Relaxed structures: Fm-3m NaCl(110) on C2/m MgV2O6(001)

3 cells of NaCl(110) on 4 of MgV2O6(001), with [1-1-2] along [010]; the film is strained by +2.0% and −3.9% in the plane and +1.3% along its normal. The learned potential PET-MAD placed the film on the substrate, for up to three pairs of terminations. DFT then relaxed up to 6 Å on each side of the interface, with the rest of the substrate held and the rest of the film rigid, and the same atoms of each slab alone.

The interface (30 Cl, 12 Mg, 30 Na, 72 O and 24 V atoms), relaxed in r2SCAN+rVV10:
168
Lattice="-6.9376 0 0 0 -9.2424 0 0 0 51.2" pbc="T T F"
O -5.202 -8.192 6.762
O -1.734 -8.192 6.762
O -6.937 -3.571 6.762
O -3.468 -3.571 6.762
V -6.934 -7.957 7.409
V -3.466 -7.957 7.409
V -5.2 -3.336 7.409
V -1.731 -3.336 7.409
O -6.933 -6.405 7.887
O -3.464 -6.405 7.887
O -5.199 -1.784 7.887
O -1.73 -1.784 7.887
O -6.934 -8.873 8.809
O -3.466 -8.873 8.809
O -5.2 -4.252 8.809
O -1.731 -4.252 8.809
Mg -3.472 -5.304 9.572
Mg -0.003 -5.304 9.572
Mg -5.207 -0.683 9.572
Mg -1.738 -0.683 9.572
O -5.202 -6.439 10.276
O -1.733 -6.439 10.276
O -6.936 -1.818 10.276
O -3.468 -1.818 10.276
O -5.202 -8.888 11.314
O -1.733 -8.888 11.314
O -6.936 -4.267 11.314
O -3.467 -4.267 11.314
V -5.202 -7.269 11.72
V -1.733 -7.269 11.72
V -6.936 -2.647 11.72
V -3.467 -2.647 11.72
O -3.469 -7.018 12.265
O 0 -7.018 12.265
O -5.203 -2.397 12.265
O -1.734 -2.397 12.265
O -5.203 -5.579 13.014
O -1.734 -5.579 13.014
O -3.469 -0.958 13.014
O 0 -0.958 13.014
V -3.469 -5.316 13.548
V 0 -5.316 13.548
V -5.203 -0.694 13.548
V -1.734 -0.694 13.548
O -5.203 -8.306 13.944
O -1.734 -8.306 13.944
O -3.469 -3.685 13.944
O 0 -3.685 13.944
O -3.469 -6.146 15.005
O 0 -6.146 15.005
O -5.203 -1.525 15.005
O -1.734 -1.525 15.005
Mg -5.203 -7.28 15.678
Mg -1.734 -7.28 15.678
Mg -3.469 -2.659 15.678
Mg 0 -2.659 15.678
O -3.469 -8.414 16.352
O 0 -8.414 16.352
O -5.203 -3.792 16.352
O -1.734 -3.792 16.352
O -5.203 -6.253 17.413
O -1.734 -6.253 17.413
O -3.469 -1.632 17.413
O 0 -1.632 17.413
V -5.203 -4.623 17.809
V -1.734 -4.623 17.809
V -3.469 -0.001 17.809
V 0 -0.001 17.809
O -5.203 -8.981 18.343
O -1.734 -8.981 18.343
O -3.469 -4.359 18.343
O 0 -4.359 18.343
O -3.469 -7.541 19.092
O 0 -7.541 19.092
O -5.203 -2.92 19.092
O -1.734 -2.92 19.092
V -5.207 -7.295 19.637
V -1.73 -7.281 19.629
V -6.936 -2.665 19.644
V -3.471 -2.661 19.616
O -5.227 -5.675 20.033
O -1.718 -5.656 20.028
O -3.486 -1.031 19.997
O -6.913 -1.054 20.068
O -5.23 -8.132 21.087
O -1.696 -8.096 21.078
O -6.933 -3.524 21.08
O -3.481 -3.458 21.078
Mg -3.465 -0.07 21.734
Mg -6.927 -9.213 21.835
Mg -5.209 -4.625 21.762
Mg -1.774 -4.643 21.765
O -3.525 -5.736 22.346
O -1.68 -1.133 22.352
O -6.905 -5.67 22.682
O -5.253 -1.055 22.677
O -3.396 -8.249 23.364
O -1.732 -3.602 23.468
O -5.181 -3.545 23.492
O -0.088 -8.09 23.641
V -3.483 -6.667 23.75
V -1.713 -1.989 23.791
V -5.173 -2.024 24.045
V -0.045 -6.53 24.101
O -3.355 -1.731 24.437
O -1.919 -6.237 24.493
O -5.066 -6.433 24.564
O -0.1 -1.71 24.575
Na -2.479 -4.382 26.161
Cl -0.092 -5.826 26.556
Cl -4.993 -2.613 26.574
Cl -2.52 -8.785 26.664
Na -4.77 -7.369 26.694
Na -0.311 -1.024 26.731
Cl -1.424 -2.772 28.425
Na -1.399 -7.281 28.54
Cl -3.659 -5.682 28.456
Na -5.997 -4.207 28.514
Na -3.665 -1.148 28.483
Cl -5.997 -8.823 28.594
Cl -2.532 -8.846 30.526
Na -4.821 -7.275 30.514
Cl -0.214 -5.747 30.502
Na -2.538 -4.21 30.491
Cl -4.852 -2.674 30.502
Na -0.242 -1.165 30.502
Cl -6.002 -8.838 32.496
Na -1.377 -7.297 32.496
Cl -3.689 -5.757 32.496
Na -6.002 -4.216 32.496
Cl -1.377 -2.676 32.496
Na -3.689 -1.135 32.496
Cl -2.533 -8.838 34.484
Na -4.846 -7.297 34.484
Cl -0.221 -5.757 34.484
Na -2.533 -4.216 34.484
Cl -4.846 -2.676 34.484
Na -0.221 -1.135 34.484
Cl -6.002 -8.838 36.472
Na -1.377 -7.297 36.472
Cl -3.689 -5.757 36.472
Na -6.002 -4.216 36.472
Cl -1.377 -2.676 36.472
Na -3.689 -1.135 36.472
Cl -2.533 -8.838 38.46
Na -4.846 -7.297 38.46
Cl -0.221 -5.757 38.46
Na -2.533 -4.216 38.46
Cl -4.846 -2.676 38.46
Na -0.221 -1.135 38.46
Na -1.377 -7.298 40.417
Na -6.002 -4.217 40.417
Na -3.689 -1.136 40.417
Cl -5.999 -8.838 40.467
Cl -3.686 -5.757 40.467
Cl -1.374 -2.676 40.467
Cl -2.526 -8.84 42.409
Cl -0.214 -5.759 42.409
Cl -4.839 -2.678 42.409
Na -4.835 -7.296 42.503
Na -2.522 -4.215 42.503
Na -0.209 -1.134 42.503
Na -1.372 -7.302 44.253
Na -5.997 -4.221 44.253
Na -3.684 -1.14 44.253
Cl -5.99 -8.838 44.452
Cl -3.677 -5.757 44.452
Cl -1.365 -2.676 44.452

The strained slab of Fm-3m NaCl(110) alone (30 Cl and 30 Na atoms), relaxed in r2SCAN+rVV10:
60
Lattice="-6.9376 0 0 0 -9.2424 0 0 0 32" pbc="T T F"
Cl -2.53 -8.849 7.025
Cl -0.216 -5.768 7.024
Cl -4.844 -2.683 7.023
Na -4.837 -7.309 7.213
Na -2.527 -4.226 7.214
Na -0.214 -1.147 7.22
Na -1.376 -7.31 8.968
Na -6 -4.223 8.966
Na -3.691 -1.141 8.972
Cl -6 -8.844 9.071
Cl -3.687 -5.764 9.064
Cl -1.376 -2.681 9.068
Cl -2.538 -8.842 11.019
Cl -0.223 -5.765 11.018
Cl -4.847 -2.686 11.018
Na -4.846 -7.301 11.066
Na -2.533 -4.223 11.062
Na -0.222 -1.144 11.064
Cl -6.007 -8.842 13.021
Na -1.382 -7.302 13.021
Cl -3.694 -5.761 13.021
Na -6.007 -4.221 13.021
Cl -1.382 -2.68 13.021
Na -3.694 -1.14 13.021
Cl -2.538 -8.842 15.009
Na -4.851 -7.302 15.009
Cl -0.226 -5.761 15.009
Na -2.538 -4.221 15.009
Cl -4.851 -2.68 15.009
Na -0.226 -1.14 15.009
Cl -6.007 -8.842 16.997
Na -1.382 -7.302 16.997
Cl -3.694 -5.761 16.997
Na -6.007 -4.221 16.997
Cl -1.382 -2.68 16.997
Na -3.694 -1.14 16.997
Cl -2.538 -8.842 18.985
Na -4.851 -7.302 18.985
Cl -0.226 -5.761 18.985
Na -2.538 -4.221 18.985
Cl -4.851 -2.68 18.985
Na -0.226 -1.14 18.985
Na -1.382 -7.302 20.943
Na -6.007 -4.222 20.943
Na -3.694 -1.141 20.943
Cl -6.004 -8.842 20.992
Cl -3.691 -5.761 20.992
Cl -1.379 -2.68 20.992
Cl -2.531 -8.844 22.935
Cl -0.219 -5.764 22.935
Cl -4.844 -2.683 22.935
Na -4.84 -7.3 23.029
Na -2.527 -4.219 23.029
Na -0.214 -1.139 23.029
Na -1.377 -7.306 24.778
Na -6.002 -4.226 24.778
Na -3.689 -1.145 24.778
Cl -5.995 -8.842 24.977
Cl -3.682 -5.762 24.977
Cl -1.37 -2.681 24.977
